Relaxed crystal structures

Au2RuO3 (P6/mmm), relaxed in r2SCAN:
{"group": "P6/mmm", "cell": {"a": 5.542, "c": 6.582}, "sites": [["Au", "1a", 0, 0, 0], ["Au", "3f", 0.5, 0, 0], ["Ru", "2d", "1/3", "2/3", 0.5], ["O", "6i", 0.5, 0, 0.3235]]}

Au2RuO3 (C2/m), relaxed in r2SCAN:
{"group": "C2/m", "cell": {"a": 5.732, "b": 9.394, "c": 6.421, "beta": 109}, "sites": [["Au", "2a", 0, 0, 0], ["Au", "2d", 0, 0.5, 0.5], ["Au", "4h", 0, 0.1682, 0.5], ["Ru", "4g", 0, 0.3349, 0], ["O", "4i", 0.4738, 0, 0.1803], ["O", "8j", 0.872, 0.1717, 0.1601]]}

Au2RuO3 (P-31m), relaxed in r2SCAN:
{"group": "P-31m", "cell": {"a": 5.563, "c": 6.214}, "sites": [["Au", "1a", 0, 0, 0], ["Au", "3f", 0.5, 0, 0], ["Ru", "2d", "1/3", "2/3", 0.5], ["O", "6k", 0.4072, 0, 0.3255]]}

Au2RuO3 (Pm), relaxed in r2SCAN:
{"group": "Pm", "cell": {"a": 4.646, "b": 3.088, "c": 78.345, "beta": 91.64}, "sites": [["Ru", "1a", 0, 0, 0], ["Ru", "1b", 0.5052, 0.5, 0.0288], ["Ru", "1a", 0.0186, 0, 0.0569], ["Ru", "1b", 0.5315, 0.5, 0.0849], ["Ru", "1a", 0.0455, 0, 0.1131], ["Ru", "1b", 0.5591, 0.5, 0.1411], ["Ru", "1a", 0.0726, 0, 0.1692], ["Ru", "1b", 0.5861, 0.5, 0.1973], ["Ru", "1a", 0.0993, 0, 0.2254], ["Ru", "1b", 0.6132, 0.5, 0.2535], ["Ru", "1a", 0.1268, 0, 0.2816], ["Ru", "1b", 0.6392, 0.5, 0.3097], ["Ru", "1a", 0.1621, 0, 0.3381], ["O", "1a", 0.294, 0, 0.9856], ["O", "1b", 0.8201, 0.5, 0.9888], ["O", "1b", 0.1778, 0.5, 0.013], ["O", "1a", 0.6824, 0, 0.0173], ["O", "1a", 0.3238, 0, 0.0405], ["O", "1b", 0.8242, 0.5, 0.0454], ["O", "1b", 0.2131, 0.5, 0.0684], ["O", "1a", 0.716, 0, 0.0735], ["O", "1a", 0.3474, 0, 0.0964], ["O", "1b", 0.85, 0.5, 0.1016], ["O", "1b", 0.2413, 0.5, 0.1245], ["O", "1a", 0.7438, 0, 0.1297], ["O", "1a", 0.3744, 0, 0.1525], ["O", "1b", 0.8769, 0.5, 0.1578], ["O", "1b", 0.2683, 0.5, 0.1806], ["O", "1a", 0.7708, 0, 0.1859], ["O", "1a", 0.4013, 0, 0.2087], ["O", "1b", 0.9037, 0.5, 0.214], ["O", "1b", 0.2953, 0.5, 0.2368], ["O", "1a", 0.7978, 0, 0.2421], ["O", "1a", 0.4277, 0, 0.2649], ["O", "1b", 0.93, 0.5, 0.2701], ["O", "1b", 0.3243, 0.5, 0.2929], ["O", "1a", 0.8253, 0, 0.2983], ["O", "1a", 0.4531, 0, 0.3208], ["O", "1b", 0.9517, 0.5, 0.3265], ["O", "1b", 0.3326, 0.5, 0.3486], ["O", "1a", 0.8623, 0, 0.3559], ["O", "1a", 0.7907, 0, 0.3885], ["O", "1a", 0.1452, 0, 0.4213], ["O", "1a", 0.1634, 0, 0.4545], ["O", "1a", 0.5249, 0, 0.488], ["O", "1a", 0.5368, 0, 0.5212], ["O", "1a", 0.898, 0, 0.5546], ["O", "1a", 0.9113, 0, 0.5878], ["O", "1a", 1.2738, 0, 0.6213], ["O", "1a", 1.2981, 0, 0.6545], ["O", "1a", 0.675, 0, 0.689], ["O", "1a", -0.2034, 0, 0.7215], ["Au", "1b", 0.821, 0.5, 0.372], ["Au", "1a", 0.4669, 0, 0.4047], ["Au", "1b", 0.1542, 0.5, 0.4379], ["Au", "1a", 0.8443, 0, 0.4712], ["Au", "1b", 0.5308, 0.5, 0.5046], ["Au", "1a", 1.2174, 0, 0.5379], ["Au", "1b", 0.9047, 0.5, 0.5712], ["Au", "1a", 0.5924, 0, 0.6045], ["Au", "1b", 1.286, 0.5, 0.6379], ["Au", "1a", 0.9828, 0, 0.6715], ["Au", "1b", 0.7359, 0.5, 0.7055], ["Au", "1a", 0.677, 0, 0.7472], ["Au", "1a", 0.3517, 0, 0.7752], ["Au", "1b", -0.1442, 0.5, 0.7751], ["Au", "1a", 0.0121, 0, 0.8056], ["Au", "1b", 0.5121, 0.5, 0.8066], ["Au", "1a", 0.6649, 0, 0.837], ["Au", "1b", 0.1629, 0.5, 0.8369], ["Au", "1a", 0.3201, 0, 0.8676], ["Au", "1b", 0.8198, 0.5, 0.8677], ["Au", "1a", -0.0233, 0, 0.8984], ["Au", "1b", 0.4768, 0.5, 0.8985], ["Au", "1a", 0.6283, 0, 0.9294], ["Au", "1b", 0.126, 0.5, 0.9291], ["Au", "1a", 0.2777, 0, 0.9588], ["Au", "1b", 0.7773, 0.5, 0.9601]]}

Au2RuO3 (Pm), relaxed in r2SCAN:
{"group": "Pm", "cell": {"a": 6.397, "b": 3.078, "c": 49.052, "beta": 93.49}, "sites": [["Ru", "1a", 0, 0, 0], ["Ru", "1b", 0.4995, 0.5, -0.0013], ["Ru", "1a", 0.531, 0, 0.0648], ["Ru", "1b", 0.0313, 0.5, 0.0656], ["Ru", "1a", 0.062, 0, 0.1304], ["Ru", "1b", 0.5618, 0.5, 0.1302], ["Ru", "1a", 0.5921, 0, 0.1955], ["Ru", "1b", 0.0921, 0.5, 0.1955], ["Ru", "1a", 0.1232, 0, 0.2606], ["Ru", "1b", 0.6232, 0.5, 0.2609], ["Ru", "1a", 0.6532, 0, 0.3263], ["Ru", "1b", 0.1524, 0.5, 0.3252], ["O", "1b", 0.4791, 0.5, 0.9605], ["O", "1a", 0.3035, 0, 0], ["O", "1a", 0.6966, 0, -0.0002], ["O", "1b", -0.0106, 0.5, 0.9754], ["O", "1b", 0.012, 0.5, 0.026], ["O", "1a", 0.2278, 0, 0.0652], ["O", "1a", 0.8346, 0, 0.0653], ["O", "1b", 0.5196, 0.5, 0.0393], ["O", "1b", 0.543, 0.5, 0.0906], ["O", "1a", 0.365, 0, 0.1303], ["O", "1a", 0.7588, 0, 0.1303], ["O", "1b", 0.05, 0.5, 0.1048], ["O", "1b", 0.0739, 0.5, 0.156], ["O", "1a", 0.2891, 0, 0.1955], ["O", "1a", 0.8952, 0, 0.1955], ["O", "1b", 0.5802, 0.5, 0.1698], ["O", "1b", 0.6043, 0.5, 0.2213], ["O", "1a", 0.4261, 0, 0.2608], ["O", "1a", 0.8201, 0, 0.2608], ["O", "1b", 0.1109, 0.5, 0.235], ["O", "1b", 0.1346, 0.5, 0.2862], ["O", "1a", 0.3495, 0, 0.3261], ["O", "1a", 0.9557, 0, 0.3257], ["O", "1b", 0.641, 0.5, 0.3005], ["O", "1b", 0.6649, 0.5, 0.3518], ["O", "1b", 0.159, 0.5, 0.3657], ["O", "1b", 0.3096, 0.5, 0.416], ["O", "1b", 0.1622, 0.5, 0.4944], ["O", "1b", 0.3479, 0.5, 0.5434], ["O", "1b", 0.1974, 0.5, 0.6216], ["O", "1b", 0.3265, 0.5, 0.673], ["O", "1b", 0.8052, 0.5, 0.4325], ["O", "1b", 0.6653, 0.5, 0.4818], ["O", "1b", 0.8459, 0.5, 0.5618], ["O", "1b", 0.6998, 0.5, 0.6107], ["O", "1b", 0.8354, 0.5, 0.6908], ["Au", "1a", 0.2296, 0, 0.3907], ["Au", "1b", 0.727, 0.5, 0.3921], ["Au", "1b", 0.2371, 0.5, 0.4552], ["Au", "1a", 0.735, 0, 0.4571], ["Au", "1a", 0.254, 0, 0.519], ["Au", "1b", 0.7588, 0.5, 0.5217], ["Au", "1b", 0.2766, 0.5, 0.5828], ["Au", "1a", 0.7714, 0, 0.5863], ["Au", "1a", 0.2707, 0, 0.6472], ["Au", "1b", 0.7811, 0.5, 0.651], ["Au", "1b", 0.1278, 0.5, 0.7135], ["Au", "1b", 0.5791, 0.5, 0.7155], ["Au", "1a", 0.3664, 0, 0.7523], ["Au", "1a", 0.8814, 0, 0.75], ["Au", "1b", 0.1336, 0.5, 0.7887], ["Au", "1b", 0.6493, 0.5, 0.7868], ["Au", "1a", 0.4145, 0, 0.8234], ["Au", "1a", 0.9024, 0, 0.8255], ["Au", "1b", 0.1828, 0.5, 0.8604], ["Au", "1b", 0.6678, 0.5, 0.8621], ["Au", "1a", 0.437, 0, 0.899], ["Au", "1a", 0.9482, 0, 0.8968], ["Au", "1b", 0.1894, 0.5, 0.9352], ["Au", "1b", 0.7334, 0.5, 0.9337]]}

Au2RuO3 (C2/m), relaxed in r2SCAN:
{"group": "C2/m", "cell": {"a": 18.2, "b": 3.124, "c": 9.498, "beta": 140.83}, "sites": [["Au", "2a", 0, 0, 0], ["Au", "2c", 0, 0, 0.5], ["Au", "4i", 0.6106, 0, 0.4367], ["Ru", "4i", 0.3076, 0, 0.9583], ["O", "4i", 0.4597, 0, 0.0936], ["O", "4i", 0.7572, 0, 0.7701], ["O", "4i", 0.8443, 0, 0.1509]]}

Au2RuO3 (Pm), relaxed in r2SCAN:
{"group": "Pm", "cell": {"a": 4.573, "b": 3.08, "c": 79.561, "beta": 91.28}, "sites": [["Ru", "1a", 0, 0, 0], ["Ru", "1b", 0.5111, 0.5, 0.029], ["Ru", "1a", 1.0212, 0, 0.0571], ["Ru", "1b", 0.532, 0.5, 0.0852], ["Ru", "1a", 0.0435, 0, 0.1133], ["Ru", "1b", 0.5543, 0.5, 0.1413], ["Ru", "1a", 0.0652, 0, 0.1694], ["Ru", "1b", 0.5761, 0.5, 0.1975], ["Ru", "1a", 0.0868, 0, 0.2256], ["Ru", "1b", 0.5982, 0.5, 0.2537], ["Ru", "1a", 0.1092, 0, 0.2817], ["Ru", "1b", 0.6185, 0.5, 0.3098], ["Ru", "1a", 0.1399, 0, 0.3382], ["O", "1a", 0.2854, 0, 0.984], ["O", "1b", 0.8133, 0.5, 0.9903], ["O", "1b", 0.1994, 0.5, 0.0123], ["O", "1a", 0.7003, 0, 0.0181], ["O", "1a", 0.3221, 0, 0.0403], ["O", "1b", 0.8227, 0.5, 0.0459], ["O", "1b", 0.2192, 0.5, 0.0683], ["O", "1a", 0.7211, 0, 0.074], ["O", "1a", 0.343, 0, 0.0964], ["O", "1b", 0.8454, 0.5, 0.102], ["O", "1b", 0.2416, 0.5, 0.1245], ["O", "1a", 0.7438, 0, 0.1301], ["O", "1a", 0.365, 0, 0.1526], ["O", "1b", 0.8672, 0.5, 0.1582], ["O", "1b", 0.2632, 0.5, 0.1806], ["O", "1a", 0.7654, 0, 0.1863], ["O", "1a", 0.3868, 0, 0.2087], ["O", "1b", 0.8889, 0.5, 0.2144], ["O", "1b", 0.2852, 0.5, 0.2368], ["O", "1a", 0.7874, 0, 0.2424], ["O", "1a", 0.4079, 0, 0.2649], ["O", "1b", 0.9099, 0.5, 0.2705], ["O", "1b", 0.3091, 0.5, 0.2929], ["O", "1a", 0.8098, 0, 0.2986], ["O", "1a", 0.4281, 0, 0.3207], ["O", "1b", 0.9268, 0.5, 0.3268], ["O", "1b", 0.3155, 0.5, 0.3485], ["O", "1a", 0.8408, 0, 0.3562], ["O", "1a", 0.7792, 0, 0.3885], ["O", "1a", 1.1281, 0, 0.4214], ["O", "1a", 1.1599, 0, 0.4542], ["O", "1a", 0.5172, 0, 0.4878], ["O", "1a", 0.5434, 0, 0.5206], ["O", "1a", 0.9004, 0, 0.5541], ["O", "1a", 0.9269, 0, 0.5869], ["O", "1a", 0.2842, 0, 0.6205], ["O", "1a", 0.3156, 0, 0.6533], ["O", "1a", 0.662, 0, 0.686], ["O", "1a", 0.5132, 0, 0.7172], ["Au", "1b", 0.8045, 0.5, 0.3721], ["Au", "1a", 0.4525, 0, 0.4048], ["Au", "1b", 1.1439, 0.5, 0.4378], ["Au", "1a", 0.8387, 0, 0.471], ["Au", "1b", 0.5302, 0.5, 0.5042], ["Au", "1a", 0.2219, 0, 0.5374], ["Au", "1b", 0.9137, 0.5, 0.5705], ["Au", "1a", 0.6054, 0, 0.6037], ["Au", "1b", 0.3, 0.5, 0.6369], ["Au", "1a", 0.9907, 0, 0.6699], ["Au", "1b", 0.6052, 0.5, 0.7019], ["Au", "1a", 0.6581, 0, 0.7425], ["Au", "1b", -0.0354, 0.5, 0.7658], ["Au", "1a", 0.4607, 0, 0.7744], ["Au", "1a", 1.0019, 0, 0.7974], ["Au", "1b", 0.4989, 0.5, 0.8055], ["Au", "1b", 0.296, 0.5, 0.8391], ["Au", "1a", 0.7997, 0, 0.8306], ["Au", "1a", 1.3131, 0, 0.8708], ["Au", "1b", 0.8093, 0.5, 0.8615], ["Au", "1a", 0.8198, 0, 0.8925], ["Au", "1b", 0.3242, 0.5, 0.9023], ["Au", "1a", 0.3362, 0, 0.9337], ["Au", "1b", 0.8336, 0.5, 0.9235], ["Au", "1a", 0.8387, 0, 0.9546], ["Au", "1b", 0.3469, 0.5, 0.9638]]}

Au2RuO3 (P21/c), relaxed in r2SCAN:
{"group": "P2_1/c", "cell": {"a": 26.139, "b": 4.43, "c": 5.511, "beta": 90.29}, "sites": [["Au", "4e", 0.0281, 0.2464, 0.1308], ["Au", "4e", 0.083, 0.7498, 0.3894], ["Au", "4e", 0.1324, 0.2497, 0.1413], ["Au", "4e", 0.2475, 0.4999, 0.8693], ["Ru", "4e", 0.3522, 0.0062, 0.0188], ["Ru", "4e", 0.4508, 0.5033, 0.8382], ["O", "4e", 0.2137, 0.1706, 0.6693], ["O", "4e", 0.2825, 0.6756, 0.5711], ["O", "4e", 0.33, 0.1995, 0.7431], ["O", "4e", 0.3824, 0.6932, 0.8143], ["O", "4e", 0.4215, 0.1865, 0.0393], ["O", "4e", 0.4807, 0.6902, 0.1345]]}
